Relaxed structures from a DFT study of atomic O adsorbed on Pt(111)

They can include metastable forms and reference structures, such as a clean host or a free molecule. Learned potentials proposed many of the starting structures, and made any amorphous part.

A slab (OPt76), relaxed in rev-vdW-DF2 with the first 38 atoms held:
77
Lattice="12.1874 0 0 -6.0937 10.5546 0 0 0 20" pbc="T T F"
Pt 0 0 6
Pt 4.811 0.555 6
Pt 9.622 1.111 6
Pt 2.245 1.667 6
Pt 7.056 2.222 6
Pt -0.321 2.777 6
Pt 4.49 3.333 6
Pt 9.301 3.889 6
Pt 1.924 4.444 6
Pt 6.735 5 6
Pt -0.641 5.555 6
Pt 4.169 6.111 6
Pt -3.207 6.666 6
Pt 1.604 7.222 6
Pt 6.414 7.777 6
Pt -0.962 8.333 6
Pt 3.849 8.888 6
Pt -3.528 9.444 6
Pt 1.283 9.999 6
Pt 3.207 0.37 8.283
Pt 8.018 0.926 8.283
Pt 0.641 1.481 8.283
Pt 5.452 2.037 8.283
Pt 10.263 2.592 8.283
Pt 2.886 3.148 8.283
Pt 7.697 3.703 8.283
Pt 0.321 4.259 8.283
Pt 5.132 4.814 8.283
Pt -2.245 5.37 8.283
Pt 2.566 5.925 8.283
Pt 7.377 6.481 8.283
Pt 0 7.036 8.283
Pt 4.811 7.592 8.283
Pt -2.566 8.147 8.283
Pt 2.245 8.703 8.283
Pt -5.132 9.258 8.283
Pt -0.321 9.814 8.283
Pt 4.49 10.369 8.283
Pt 1.603 0.178 10.532
Pt 11.227 1.291 10.538
Pt 3.858 1.847 10.534
Pt 8.659 2.401 10.537
Pt 1.284 2.964 10.534
Pt 6.096 3.51 10.537
Pt -1.277 4.074 10.538
Pt 3.529 4.627 10.537
Pt 8.338 5.183 10.535
Pt 5.774 6.296 10.537
Pt -1.598 6.846 10.538
Pt -4.169 7.962 10.537
Pt -1.918 9.627 10.537
Pt 6.43 0.719 10.576
Pt 0.975 5.757 10.576
Pt 3.206 7.41 10.561
Pt 0.652 8.514 10.559
Pt 5.435 9.067 10.577
Pt 2.886 10.174 10.56
Pt 0.043 0.02 12.84
Pt 4.782 0.577 12.843
Pt 9.644 1.153 12.816
Pt 2.253 1.668 12.826
Pt 7.053 2.264 12.843
Pt -0.311 2.779 12.836
Pt 4.497 3.334 12.841
Pt 9.301 3.904 12.831
Pt 1.935 4.406 12.838
Pt 6.747 5.003 12.836
Pt -0.66 5.533 12.841
Pt 4.201 6.08 12.818
Pt -3.208 6.664 12.831
Pt 6.459 7.77 12.844
Pt -0.995 8.33 12.816
Pt -3.52 9.453 12.839
Pt 1.563 7.109 12.901
Pt 3.98 8.907 12.901
Pt 1.214 10.103 12.899
O 2.251 8.706 13.959

A slab (OPt76), relaxed in rev-vdW-DF2 with the first 38 atoms held:
77
Lattice="12.1874 0 0 -6.0937 10.5546 0 0 0 20" pbc="T T F"
Pt 0 0 6
Pt 4.811 0.555 6
Pt 9.622 1.111 6
Pt 2.245 1.667 6
Pt 7.056 2.222 6
Pt -0.321 2.777 6
Pt 4.49 3.333 6
Pt 9.301 3.889 6
Pt 1.924 4.444 6
Pt 6.735 5 6
Pt -0.641 5.555 6
Pt 4.169 6.111 6
Pt -3.207 6.666 6
Pt 1.604 7.222 6
Pt 6.414 7.777 6
Pt -0.962 8.333 6
Pt 3.849 8.888 6
Pt -3.528 9.444 6
Pt 1.283 9.999 6
Pt 3.207 0.37 8.283
Pt 8.018 0.926 8.283
Pt 0.641 1.481 8.283
Pt 5.452 2.037 8.283
Pt 10.263 2.592 8.283
Pt 2.886 3.148 8.283
Pt 7.697 3.703 8.283
Pt 0.321 4.259 8.283
Pt 5.132 4.814 8.283
Pt -2.245 5.37 8.283
Pt 2.566 5.925 8.283
Pt 7.377 6.481 8.283
Pt 0 7.036 8.283
Pt 4.811 7.592 8.283
Pt -2.566 8.147 8.283
Pt 2.245 8.703 8.283
Pt -5.132 9.258 8.283
Pt -0.321 9.814 8.283
Pt 4.49 10.369 8.283
Pt 1.608 0.185 10.538
Pt 11.223 1.295 10.536
Pt 1.28 2.961 10.535
Pt -1.286 4.071 10.53
Pt 0.969 5.736 10.535
Pt -1.602 6.847 10.536
Pt 3.214 7.399 10.53
Pt -4.165 7.964 10.534
Pt 0.646 8.516 10.536
Pt 5.455 9.069 10.535
Pt -1.919 9.63 10.531
Pt 2.891 10.177 10.534
Pt 6.425 0.749 10.56
Pt 3.856 1.86 10.56
Pt 8.647 2.401 10.56
Pt 6.095 3.515 10.577
Pt 3.536 4.611 10.56
Pt 8.326 5.182 10.56
Pt 5.784 6.282 10.559
Pt 0.003 0.006 12.827
Pt 4.804 0.523 12.827
Pt 9.647 1.101 12.831
Pt 2.226 1.664 12.83
Pt -0.316 2.777 12.834
Pt 9.346 3.897 12.823
Pt 1.906 4.451 12.832
Pt -0.631 5.566 12.828
Pt 4.15 6.142 12.827
Pt -3.188 6.689 12.825
Pt 1.605 7.223 12.832
Pt 6.419 7.808 12.826
Pt -0.946 8.328 12.827
Pt 3.856 8.891 12.832
Pt -3.522 9.454 12.828
Pt 1.3 9.98 12.83
Pt 7.118 2.152 12.947
Pt 4.404 3.324 12.95
Pt 6.778 5.095 12.953
O 6.101 3.522 14.055
